Relaxed structures: amorphous SiO2/HfO2 with an oxide layer of 75% La and 25% Ta

Each slab has the added oxide between SiO2 below and HfO2 above. Learned potentials melted, quenched and relaxed it. DFT then relaxed only its middle, for up to 12 steps.

A slab (Hf24La6O110Si24Ta2), relaxed in r2SCAN:
166
Lattice="10.5 0 0 0 10.5 0 0 0 30" pbc="T T F"
O 1.498 8.148 5.368
O 4.139 8.991 5.497
O 9.318 9.075 5.469
O 6.758 9.815 5.737
O 3.448 6.298 5.787
Si 2.994 7.885 5.971
Si 0.307 8.926 6.159
O 0.81 10.486 6.262
Si 5.265 9.789 6.423
Si 8.231 9.89 6.396
O 5.073 0.924 6.598
O 8.931 0.849 6.787
O 4.364 3.748 6.828
O 0.397 2.699 7.04
Si 3.603 5.219 7.048
Si 0.012 1.104 7.15
Si 4.455 2.186 7.435
O 2.082 4.79 7.479
O 2.952 1.601 7.633
O 2.825 8.132 7.578
O 10.45 8.149 7.577
O 5.263 8.869 7.801
O 8.076 9.159 7.829
Si 1.056 3.74 8.148
O 4.382 6.175 8.156
O 8.307 6.559 8.248
Si 4.171 7.804 8.437
Si 9.045 8.014 8.406
O 0.596 0.721 8.648
O 5.297 2.321 8.834
O 6.665 4.502 8.949
Si 2.056 1.378 8.966
O 10.365 4.466 8.955
O 1.792 2.932 9.371
Si 7.523 5.764 9.447
Si 6.24 3.179 9.847
O 3.919 8.165 9.971
O 9.346 8.261 9.975
O 2.709 0.513 10.123
O 7.537 2.21 10.245
O 6.516 6.729 10.299
Si 10.237 4.954 10.482
O 8.652 5.347 10.599
O 0.922 6.07 10.726
O 7.758 10.124 10.97
O 5.713 3.748 11.225
Si 8.767 8.907 11.341
Si 7.812 1.165 11.489
Si 3.871 8.377 11.551
Si 2.736 0.64 11.735
O 10.452 3.924 11.713
O 2.98 4.691 11.91
Si 6.554 7.073 11.893
O 9.378 1.402 11.97
Si 1.968 5.963 11.969
O 3.478 2.017 12.077
O 3.535 9.816 12.149
O 2.825 7.301 12.17
O 7.965 7.792 12.178
O 5.341 8.144 12.184
O 9.947 9.392 12.33
O 1.327 0.651 12.476
O 6.935 1.556 12.76
Si 10.291 0.394 12.852
Si 3.125 3.366 12.857
La 7.284 3.829 12.923
O 6.287 5.994 13.03
Si 0.356 4.147 13.299
O 1.042 5.694 13.311
O 1.669 3.224 13.611
O 4.313 3.535 13.966
O 9.527 4.053 14.148
O 10.044 0.561 14.446
La 5.109 7.612 14.794
O 2.988 8.386 15.029
O 7.2 8.535 15.22
O 6.773 4.425 15.3
O 9.659 7.049 15.357
Ta 5.01 4.085 15.636
O 4.381 0.28 15.711
La 1.553 6.519 15.766
O 4.13 5.687 15.921
Si 8.529 8 15.991
Ta 9.951 0.638 16.393
O 0.875 4.372 16.389
La 6.325 0.18 16.544
O 8.696 2.057 16.546
La 9.156 4.754 16.507
O 1.34 0.649 16.601
O 9.068 9.491 16.561
Hf 2.965 9.658 16.581
O 5.042 2.784 16.921
O 4.813 8.58 17.012
O 1.565 8.21 17.203
O 8.056 7.135 17.304
La 1.534 2.713 18.174
O 9.883 0.991 18.444
O 0.135 6.28 18.549
O 3.486 1.381 18.614
O 6.635 1.361 18.682
O 9.867 3.775 18.668
O 3.374 4.048 18.738
O 6.844 3.905 18.768
O 6.736 9.285 18.752
O 3.094 9.366 18.794
Hf 4.943 2.71 19.049
Hf 4.863 8.136 18.963
Hf 8.4 2.445 19.062
O 10.075 8.851 19.107
O 3.384 6.798 19.235
Hf 1.407 7.817 19.202
Hf 8.266 7.885 19.199
O 6.253 6.783 19.5
O 1.353 1.159 20.226
Hf 10.282 5.156 20.227
Hf 3.129 0.223 20.314
Hf 10.223 10.475 20.317
Hf 6.646 0.074 20.388
Hf 6.854 5.106 20.376
Hf 3.02 5.162 20.373
O 8.571 6.314 20.388
O 8.452 1.144 20.578
O 4.964 1.325 20.643
O 1.434 3.89 20.682
O 4.966 4.157 20.748
O 1.375 6.406 20.724
O 4.934 9.202 20.741
O 8.459 3.798 20.803
O 1.466 9.194 20.82
O 8.261 9.139 20.855
O 3.186 5.072 22.466
O 6.668 5.075 22.468
O 10.187 5.076 22.463
O 3.17 10.319 22.463
O 6.69 10.321 22.468
O 10.185 10.327 22.468
O 3.179 2.543 22.649
O 6.675 2.549 22.656
O 10.181 2.553 22.666
O 3.183 7.795 22.657
O 6.687 7.799 22.665
O 10.185 7.799 22.655
Hf 1.433 3.666 22.947
Hf 8.428 3.664 22.948
Hf 1.434 8.917 22.949
Hf 4.933 8.91 22.947
Hf 4.925 3.668 22.951
Hf 8.437 8.918 22.954
Hf 3.177 1.079 24.044
Hf 6.678 1.082 24.046
Hf 10.185 6.332 24.046
Hf 10.181 1.08 24.052
Hf 3.182 6.328 24.05
Hf 6.681 6.328 24.052
O 1.435 5.039 24.418
O 4.928 5.036 24.429
O 8.43 5.039 24.415
O 1.429 10.288 24.424
O 4.928 10.288 24.41
O 8.435 10.29 24.426
O 1.435 2.231 24.475
O 4.925 2.229 24.475
O 8.423 2.229 24.474
O 1.432 7.481 24.476
O 4.932 7.478 24.477
O 8.437 7.478 24.478

A slab (Hf24La6O110Si24Ta2), relaxed in r2SCAN:
166
Lattice="10.5 0 0 0 10.5 0 0 0 30" pbc="T T F"
O 9.98 6.447 5.492
O 8.835 9.25 5.513
O 1.002 4.284 5.838
O 8.344 1.584 5.919
Si 9.176 7.733 6.13
O 8.813 4.104 6.234
O 4.013 0.08 6.294
O 3.7 4.014 6.256
Si 10.143 5.045 6.332
O 7.734 7.048 6.323
O 5.351 8.254 6.286
Si 8.335 0.041 6.442
O 2.123 1.965 6.359
O 6.27 3.27 6.504
Si 2.203 3.553 6.664
O 1.362 9.98 6.718
Si 7.845 2.907 6.755
O 6.756 10.362 6.781
Si 2.582 0.539 6.946
O 5.545 5.747 6.874
Si 5.262 9.753 6.91
Si 6.294 7.138 7.004
Si 5.084 4.227 7.072
O 10.095 8.07 7.427
O 9.394 0.018 7.697
Si 0.196 9.522 7.783
O 10.331 5.324 7.935
O 1.98 3.914 8.252
O 7.871 2.614 8.37
O 2.798 0.661 8.545
O 4.989 9.603 8.497
O 4.756 4.007 8.642
O 6.611 7.559 8.551
Si 0.583 4.335 8.981
O 10.26 2.956 9.154
O 0.914 9.46 9.231
Si 6.073 8.796 9.432
Si 8.794 2.57 9.678
Si 2.055 10.471 9.822
O 7.378 9.551 9.946
Si 4.595 4.513 10.186
O 8.708 1.144 10.338
O 0.68 5.024 10.402
O 3.401 5.671 10.477
O 1.328 1.11 10.699
O 5.29 8.266 10.737
O 5.932 5.153 10.782
O 2.996 9.608 10.834
O 8.495 3.601 10.928
O 4.111 3.213 11.056
Si 8.212 10.331 11.111
O 9.416 6.793 11.603
Si 0.063 5.704 11.714
Si 4.141 8.861 11.707
O 9.465 9.591 11.719
Si 2.997 6.092 11.999
Si 1.065 1.512 12.234
O 7.16 0.21 12.301
La 7.338 5.949 12.283
O 1.405 6.415 12.323
O 3.567 7.543 12.45
Si 9.029 3.312 12.476
O 10.036 2.049 12.583
O 2.04 2.746 12.628
Si 3.59 3.279 12.605
O 9.99 4.611 12.772
O 4.784 9.8 12.837
O 3.493 4.902 12.969
La 0.306 8.683 13.2
O 1.265 0.331 13.289
O 7.765 3.462 13.424
Si 6.321 9.868 13.409
O 6.884 8.284 13.453
O 4.499 2.525 13.655
O 7.997 6.225 14.623
O 6.43 0.053 14.851
Si 7.685 7.789 14.883
O 9.016 8.746 14.852
La 6.186 2.673 15.144
O 1.242 4.067 15.237
La 0.779 1.761 15.368
O 0.978 9.11 15.423
O 4.552 4.598 15.844
O 6.59 8.09 16.037
O 9.174 2.688 16.358
Ta 2.783 4.439 16.416
La 9.844 5.028 16.351
O 1.79 6.088 16.722
Ta 10.174 9.118 16.689
O 2.447 2.598 16.91
O 9.367 7.35 16.902
O 8.736 10.414 16.897
O 5.97 1.38 16.985
Hf 6.677 9.967 16.986
O 0.687 0.535 17.248
La 5.534 6.514 17.859
Hf 9.024 1.778 18.258
O 3.332 4.96 18.255
O 7.676 5.539 18.279
O 5.14 9.858 18.314
O 0.186 3.123 18.467
O 7.324 8.263 18.524
O 0.404 8.449 18.462
O 7.285 2.904 18.609
O 3.644 7.741 18.55
Hf 1.765 1.706 18.743
O 0.079 5.754 18.663
Hf 1.989 6.637 18.783
O 7.521 0.41 18.981
O 3.797 2.316 18.989
Hf 8.93 6.982 18.972
Hf 5.674 1.53 19.07
O 10.287 0.74 19.582
O 2.311 10.485 19.686
O 5.441 5.241 19.82
Hf 3.921 9.209 19.987
Hf 3.772 4.051 20.112
Hf 7.302 4.297 20.085
Hf 0.145 4.289 20.187
Hf 7.028 9.381 20.211
Hf 0.497 9.532 20.194
O 2.041 5.344 20.332
O 1.841 2.824 20.534
O 9.009 2.972 20.542
O 8.919 5.58 20.516
O 9.053 8.45 20.521
O 5.416 0.164 20.583
O 5.626 2.908 20.645
O 5.539 8.046 20.611
O 2.023 8.085 20.566
O 0.264 4.034 22.247
O 3.762 4.032 22.251
O 7.267 4.037 22.253
O 0.269 9.283 22.26
O 3.777 9.286 22.258
O 7.273 9.287 22.263
O 0.269 1.509 22.442
O 3.768 1.51 22.448
O 0.269 6.762 22.446
O 3.768 6.763 22.445
O 7.269 1.513 22.454
O 7.268 6.763 22.453
Hf 2.018 2.627 22.732
Hf 5.518 2.628 22.739
Hf 9.02 2.628 22.735
Hf 2.019 7.878 22.74
Hf 5.52 7.88 22.745
Hf 9.02 7.882 22.745
Hf 0.271 0.046 23.838
Hf 3.77 0.044 23.84
Hf 7.27 0.045 23.844
Hf 0.266 5.292 23.83
Hf 3.765 5.292 23.832
Hf 7.267 5.293 23.837
O 2.015 4.003 24.201
O 5.516 4.003 24.206
O 9.018 4.004 24.204
O 2.022 9.254 24.209
O 5.521 9.256 24.214
O 9.02 9.255 24.217
O 2.017 1.196 24.263
O 5.517 1.195 24.268
O 9.024 1.196 24.265
O 2.017 6.442 24.261
O 5.514 6.442 24.268
O 9.019 6.443 24.265

A slab (Hf24La6O110Si24Ta2), relaxed in r2SCAN:
166
Lattice="10.5 0 0 0 10.5 0 0 0 30" pbc="T T F"
O 6.786 10.088 5.445
O 9.535 0.22 5.65
O 4.285 0.281 5.638
O 1.712 0.873 5.573
O 4.627 8.132 5.704
O 7.779 2.079 6.004
O 3.583 2.873 5.997
O 4.343 5.45 5.951
O 2.183 6.984 6.019
Si 5.308 9.598 6.055
Si 8.001 0.454 6.183
Si 3.167 1.306 6.205
O 9.868 6.897 6.329
Si 0.483 0.132 6.384
Si 3.774 6.914 6.415
O 8.024 4.979 6.596
O 0.832 9.074 6.658
Si 4.42 4.039 6.779
Si 0.841 7.464 6.807
Si 7.532 3.424 6.928
O 5.934 3.531 6.986
Si 8.569 6.41 7.218
O 7.524 7.674 7.46
O 5.565 9.463 7.652
O 7.997 10.326 7.712
O 0.487 0.898 7.831
O 3.092 1.121 7.811
O 3.866 6.94 8.06
Si 7.041 9.083 8.214
O 8.294 2.97 8.279
O 3.903 4.361 8.293
O 1.005 6.893 8.331
O 9.058 6.115 8.729
Si 1.804 0.98 8.776
O 0.716 4.532 9.047
Si 3.947 5.738 9.167
Si 0.07 5.998 9.269
O 1.717 2.243 9.736
O 1.988 10.193 9.729
O 6.765 8.99 9.76
Si 8.283 2.918 9.944
O 5.405 5.781 9.917
Si 0.797 3.447 10.227
O 2.899 5.811 10.388
O 9.772 3.088 10.546
O 7.362 4.143 10.493
O 7.883 1.466 10.651
O 10.495 6.34 10.819
O 10.264 0.335 10.956
Si 6.62 5.521 10.962
O 7.539 6.867 11.014
Si 7.066 8.412 11.235
Si 1.203 10.106 11.16
O 1.099 8.554 11.478
Si 8.786 0.441 11.604
O 1.564 3.923 11.567
O 8.246 9.42 11.706
Si 2.531 5.192 11.858
Si 0.487 7.219 12.098
O 2.019 0.353 12.306
O 5.838 8.554 12.259
O 6.188 5.389 12.519
La 4.406 0.312 12.636
O 3.769 4.629 12.694
O 1.74 6.317 12.714
O 8.955 0.915 13.161
O 9.906 7.373 13.227
Si 5.083 4.931 13.621
O 6.395 0.568 13.704
O 10.386 3.611 13.745
O 3.566 1.988 13.853
La 1.141 1.943 13.96
Si 7.836 0.679 14.395
O 5.66 3.69 14.459
La 9.918 5.525 14.604
La 6.25 8.223 14.611
O 4.704 6.099 14.703
O 4.141 9.671 14.685
O 8.102 9.795 15.229
O 7.963 2.026 15.309
O 7.641 6.616 15.394
Hf 4.46 2.407 15.628
O 1.659 4.823 15.917
O 10.306 1.482 16.063
O 1.246 9.827 16.068
O 2.822 1.272 16.32
O 2.934 7.774 16.27
Ta 3.367 9.53 16.388
Si 8.998 2.361 16.51
Hf 3.373 5.794 16.486
O 9.275 3.967 16.556
O 5.702 1.387 16.692
O 4.368 4.061 16.705
La 6.712 5.012 16.764
O 10.251 6.494 16.944
La 9.413 8.559 16.974
O 5.092 9.308 17.339
Ta 1.166 0.765 17.356
O 5.14 6.543 17.511
Hf 0.532 4.848 17.643
O 8.333 1.973 17.952
O 0.898 2.65 18.041
O 2.562 10.099 18.245
O 2.29 5.798 18.28
O 7.677 6.682 18.283
O 10.319 10.336 18.363
Hf 6.336 0.854 18.467
O 7.57 9.651 18.546
Hf 6.073 7.96 18.691
O 6.3 2.836 19.15
O 3.165 2.747 19.229
O 9.781 4.524 19.352
O 4.864 0.523 19.778
O 4.399 8.005 19.773
O 9.619 8.176 19.81
Hf 8.373 2.936 19.942
Hf 1.321 2.733 20.032
Hf 9.088 10.153 20.038
Hf 3.132 6.319 20.079
Hf 8.597 6.456 20.067
Hf 3.275 9.776 20.104
O 9.983 1.649 20.235
O 4.626 5.003 20.211
Hf 4.668 3.092 20.301
O 7.518 1.008 20.474
O 7.086 7.791 20.543
O 2.022 0.915 20.637
O 1.844 4.629 20.643
O 7.515 4.65 20.626
O 2.088 8.082 20.609
O 3.321 2.834 22.209
O 8.572 2.83 22.206
O 3.322 6.333 22.208
O 8.571 6.329 22.206
O 3.321 9.831 22.208
O 8.57 9.829 22.206
O 0.793 2.83 22.405
O 6.044 2.829 22.403
O 0.793 6.332 22.403
O 6.042 6.33 22.401
O 0.793 9.832 22.404
O 6.042 9.83 22.402
Hf 1.905 1.081 22.692
Hf 7.155 1.08 22.688
Hf 1.906 4.583 22.692
Hf 7.157 4.58 22.688
Hf 1.907 8.082 22.691
Hf 7.155 8.081 22.689
Hf 4.571 2.83 23.794
Hf 9.819 2.829 23.792
Hf 4.569 6.329 23.792
Hf 9.818 6.329 23.792
Hf 4.57 9.829 23.793
Hf 9.82 9.829 23.793
O 0.464 1.079 24.216
O 3.272 1.083 24.166
O 5.714 1.08 24.215
O 8.521 1.083 24.164
O 0.463 4.58 24.214
O 3.272 4.587 24.168
O 5.714 4.579 24.214
O 8.522 4.582 24.165
O 0.464 8.08 24.216
O 3.273 8.083 24.167
O 5.715 8.079 24.212
O 8.522 8.081 24.164

A slab (Hf24La6O110Si24Ta2), relaxed in r2SCAN:
166
Lattice="10.5 0 0 0 10.5 0 0 0 29" pbc="T T F"
O 10.209 9.089 5.077
O 5.078 9.391 5.142
O 7.659 10.104 5.068
O 9.969 1.146 5.165
O 5.818 1.536 5.182
O 4.571 6.675 5.258
O 2.568 8.235 5.277
O 1.618 2.688 5.428
Si 6.171 0 5.643
O 4.926 4.071 5.629
Si 9.177 10.267 5.598
O 2.42 5.132 5.669
Si 4.148 8.184 5.732
O 7.561 3.459 5.817
Si 1.2 8.951 5.792
O 1.77 10.483 5.803
Si 0.911 1.338 5.934
Si 6.017 2.934 6.021
Si 4.015 5.354 6.046
Si 1.333 4.062 6.262
O 10.188 4.301 6.269
Si 8.727 3.839 6.906
O 0.701 8.116 7.096
O 9.097 10.41 7.238
O 6.209 0.022 7.273
O 4.386 8.223 7.354
O 0.667 1.459 7.533
O 5.759 2.565 7.592
O 4.184 5.686 7.655
O 1.819 3.884 7.784
O 8.077 5.046 7.767
O 8.884 2.545 7.879
Si 9.695 1.157 8.124
Si 5.887 1.155 8.383
Si 4.749 7.035 8.415
O 1.955 6.501 8.598
O 6.361 6.863 8.625
Si 0.97 7.788 8.63
Si 1.995 4.921 8.995
Si 7.184 5.52 9.044
O 4.529 0.738 9.154
O 10.142 7.212 9.355
O 1.429 9.168 9.358
O 10.019 0.626 9.608
O 6.968 1.305 9.626
O 6.104 4.406 9.602
O 3.402 4.553 9.636
O 4.211 7.24 9.939
O 2.137 1.171 10.026
O 0.884 4.624 10.112
Si 0.961 0.017 10.198
O 8.136 5.834 10.296
Si 4.726 4.185 10.405
Si 3.692 1.178 10.479
Si 9.397 6.753 10.709
O 4.358 2.677 10.897
Si 7.245 1.046 11.196
O 8.896 8.105 11.387
Si 3.859 6.707 11.458
O 7.187 9.957 11.464
Si 1.123 5.21 11.634
O 2.283 6.379 11.554
O 4.675 5.222 11.695
O 0.724 10.25 11.728
O 8.504 1.906 11.837
O 3.874 0.389 11.856
O 10.229 6.001 11.873
Si 8.071 8.954 12.424
O 6.262 1.579 12.462
O 1.519 4.048 12.622
O 4.418 7.626 12.625
O 7.108 4.054 12.892
Si 7.5 2.552 13.084
O 7.001 8.155 13.332
La 10.486 0.965 13.444
La 3.439 3.086 13.412
La 5.08 9.731 13.425
O 8.898 9.738 13.547
La 6.29 5.87 13.964
O 1.729 2.073 14.538
O 8.128 2.076 14.467
O 1.048 9.528 14.645
O 4.336 4.761 14.84
O 8.555 6.401 15.161
O 4.467 2.055 15.31
O 6.526 0.025 15.541
La 8.32 8.602 15.551
O 3.957 9.48 15.574
O 5.987 7.474 15.843
O 10.012 1.044 16.021
O 10.154 3.835 16.03
O 6.819 4.407 15.956
Ta 1.922 9.453 16.194
Hf 0.988 2.447 16.336
Hf 8.025 1.281 16.407
Hf 4.946 3.713 16.408
Hf 8.697 5.062 16.532
O 2.68 7.644 16.662
Hf 4.757 0.606 16.761
O 2.547 0.647 16.937
Ta 4.603 7.967 16.938
O 6.208 2.048 17.131
O 2.753 3.449 17.208
O 0.619 9.162 17.492
O 8.116 9.952 17.507
O 10.158 6.026 17.832
O 5.162 9.409 17.92
O 8.298 2.41 18.246
O 7.615 5.825 18.174
O 4.499 6.668 18.338
O 0.695 2.306 18.398
O 5.171 4.15 18.442
La 1.982 5.877 18.474
O 4.472 1.538 18.718
Hf 2.654 2.333 19.048
Hf 6.303 2.433 19.191
Hf 5.987 5.784 19.399
Hf 8.055 9.503 19.413
Hf 9.112 6.164 19.53
Hf 0.781 9.423 19.492
O 9.622 8.143 19.601
O 9.652 0.256 19.722
Hf 9.734 2.382 19.697
O 1.958 0.584 19.937
O 2.329 4.071 19.935
O 9.755 4.322 19.906
O 7.174 7.534 19.933
O 1.869 7.749 19.87
O 7.053 0.691 19.964
O 7.053 4.148 20.051
O 0.546 2.4 21.579
O 5.797 2.402 21.583
O 0.551 5.903 21.582
O 5.8 5.901 21.582
O 0.549 9.405 21.582
O 5.8 9.404 21.584
O 3.075 2.402 21.781
O 8.325 2.401 21.779
O 3.079 5.9 21.78
O 8.328 5.902 21.777
O 3.078 9.402 21.78
O 8.326 9.402 21.786
Hf 1.964 0.651 22.065
Hf 7.215 0.651 22.069
Hf 1.964 4.152 22.066
Hf 7.214 4.151 22.066
Hf 1.966 7.651 22.066
Hf 7.215 7.651 22.068
Hf 4.55 2.401 23.17
Hf 9.801 2.4 23.167
Hf 4.552 5.9 23.169
Hf 9.801 5.9 23.167
Hf 4.552 9.402 23.169
Hf 9.804 9.4 23.17
O 0.6 0.652 23.539
O 5.848 0.653 23.541
O 0.597 4.151 23.537
O 5.847 4.15 23.539
O 5.848 7.65 23.54
O 0.599 7.653 23.538
O 3.406 0.652 23.592
O 8.658 0.653 23.594
O 3.405 4.152 23.595
O 8.656 4.152 23.59
O 8.657 7.649 23.594
O 3.408 7.652 23.591

A slab (Hf24La6O110Si24Ta2), relaxed in r2SCAN:
166
Lattice="10.5 0 0 0 10.5 0 0 0 30" pbc="T T F"
O 7.376 3.233 5.171
O 6.539 0.26 5.579
Si 7.037 1.801 5.956
O 9.09 5.178 6.071
O 6.461 5.6 6.125
Si 7.638 4.477 6.212
O 8.537 1.467 6.484
O 10.352 9.984 6.541
O 4.227 7.091 6.585
O 6.605 8.215 6.644
O 5.668 2.308 6.696
O 0.634 2.072 6.764
O 10.481 7.232 6.799
Si 6.073 9.755 6.796
O 4.453 9.65 6.933
Si 5.798 6.813 6.954
Si 9.944 0.983 7.071
O 2.06 8.692 7.066
O 3.15 3.108 7.161
O 0.946 4.693 7.173
Si 10.15 5.696 7.197
Si 0.469 8.68 7.316
Si 3.575 8.362 7.403
Si 1.544 3.213 7.502
O 7.687 3.846 7.71
Si 4.573 2.698 7.822
O 6.627 10.364 8.211
O 5.784 6.479 8.561
O 9.738 0.863 8.671
O 5.279 3.87 8.737
O 9.519 5.755 8.69
O 4.537 1.378 8.778
O 0.088 8.867 8.899
O 3.736 7.984 8.992
O 1.504 2.949 9.09
Si 6.876 3.673 9.095
Si 5.978 0.838 9.343
O 6.939 2.119 9.591
Si 4.682 6.88 9.706
Si 0.052 10.364 9.668
O 1.528 0.547 9.993
O 7.669 4.548 10.204
Si 9.104 5.441 10.225
O 3.758 5.644 10.232
Si 1.573 2.158 10.477
O 5.951 10.355 10.627
O 5.525 7.626 10.916
O 10.416 4.934 10.979
O 9.711 10.331 11.047
O 2.894 2.939 11.081
O 8.621 6.662 11.181
Si 3.616 4.394 11.362
O 0.312 2.183 11.507
Si 5.874 9.108 11.639
O 5.071 4.227 11.954
Si 9.762 1.083 12.145
La 0.4 6.889 12.121
O 8.298 1.742 12.43
O 2.602 5.108 12.466
La 6.782 5.599 12.533
O 7.191 8.863 12.547
O 4.59 9.46 12.555
O 1.973 8.64 12.664
Si 3.443 8.638 13.332
O 10.261 0.487 13.523
O 4.026 7.098 13.452
O 5.902 1.469 13.701
Si 7.351 2.134 13.707
O 9.648 8.136 13.658
Si 3.034 5.867 13.839
Si 8.04 8.318 13.883
O 7.45 3.756 13.954
O 7.409 6.898 14.279
O 1.597 6.387 14.388
O 3.265 9.339 14.775
La 0.84 9.638 14.756
O 1.843 1.471 14.866
O 3.863 4.951 14.877
O 7.892 9.465 15.032
O 8.037 1.631 15.17
La 4.447 0.86 15.313
Si 7.989 0.224 16.035
O 10.373 3.295 16.166
O 5.338 2.93 16.27
La 7.996 3.919 16.333
Ta 1.327 2.1 16.512
La 0.952 5.473 16.465
Ta 4.384 4.453 16.668
O 9.441 0.211 16.826
O 2.598 3.403 16.754
O 6.561 0.246 16.868
O 2.47 0.481 17.022
O 6.021 5.384 17.065
O 9.351 5.714 17.229
O 3.088 5.9 17.362
O 0.798 1.756 18.516
O 7.914 1.615 18.737
O 4.497 1.523 18.765
O 4.391 4.194 18.779
O 0.913 6.861 18.803
O 4.381 9.544 18.817
Hf 6.218 0.349 18.942
O 7.933 4.222 18.858
O 0.925 4.448 18.946
O 7.991 9.588 18.893
O 0.901 9.689 18.899
Hf 2.725 0.349 18.987
Hf 9.661 0.388 18.963
Hf 6.2 5.427 19.094
Hf 9.607 5.688 19.239
Hf 2.685 5.712 19.336
O 7.625 6.755 19.423
O 4.735 6.685 19.58
Hf 0.896 2.988 20.335
Hf 0.9 8.291 20.348
O 2.604 1.839 20.431
Hf 4.429 2.845 20.356
Hf 7.938 2.865 20.383
Hf 4.295 8.403 20.444
O 9.72 1.803 20.516
Hf 8.06 8.396 20.454
O 6.197 1.715 20.588
O 2.591 7.186 20.689
O 9.723 7.159 20.653
O 6.14 4.299 20.825
O 6.169 9.368 20.786
O 2.663 9.665 20.837
O 9.684 9.669 20.837
O 2.727 4.322 20.866
O 9.635 4.332 20.853
O 0.922 3.178 22.527
O 4.416 3.179 22.526
O 7.919 3.184 22.521
O 0.916 8.43 22.524
O 4.425 8.431 22.522
O 7.915 8.432 22.524
O 0.918 0.454 22.724
O 4.421 0.455 22.717
O 7.919 0.46 22.708
O 0.921 5.704 22.719
O 4.419 5.706 22.715
O 7.918 5.707 22.717
Hf 2.67 4.59 23.011
Hf 6.168 4.591 23.006
Hf 9.668 4.593 23.007
Hf 2.668 9.842 23.007
Hf 6.171 9.839 23.006
Hf 9.666 9.842 23.008
Hf 0.919 1.927 24.111
Hf 4.421 1.924 24.108
Hf 7.919 1.926 24.103
Hf 0.919 7.176 24.107
Hf 4.42 7.176 24.107
Hf 7.918 7.176 24.108
O 2.671 0.777 24.534
O 6.173 0.775 24.531
O 9.664 0.778 24.534
O 2.668 3.217 24.485
O 6.167 3.216 24.477
O 9.667 3.219 24.478
O 2.671 6.028 24.535
O 6.167 6.025 24.534
O 9.669 6.028 24.533
O 2.669 8.469 24.476
O 6.168 8.468 24.482
O 9.664 8.469 24.479
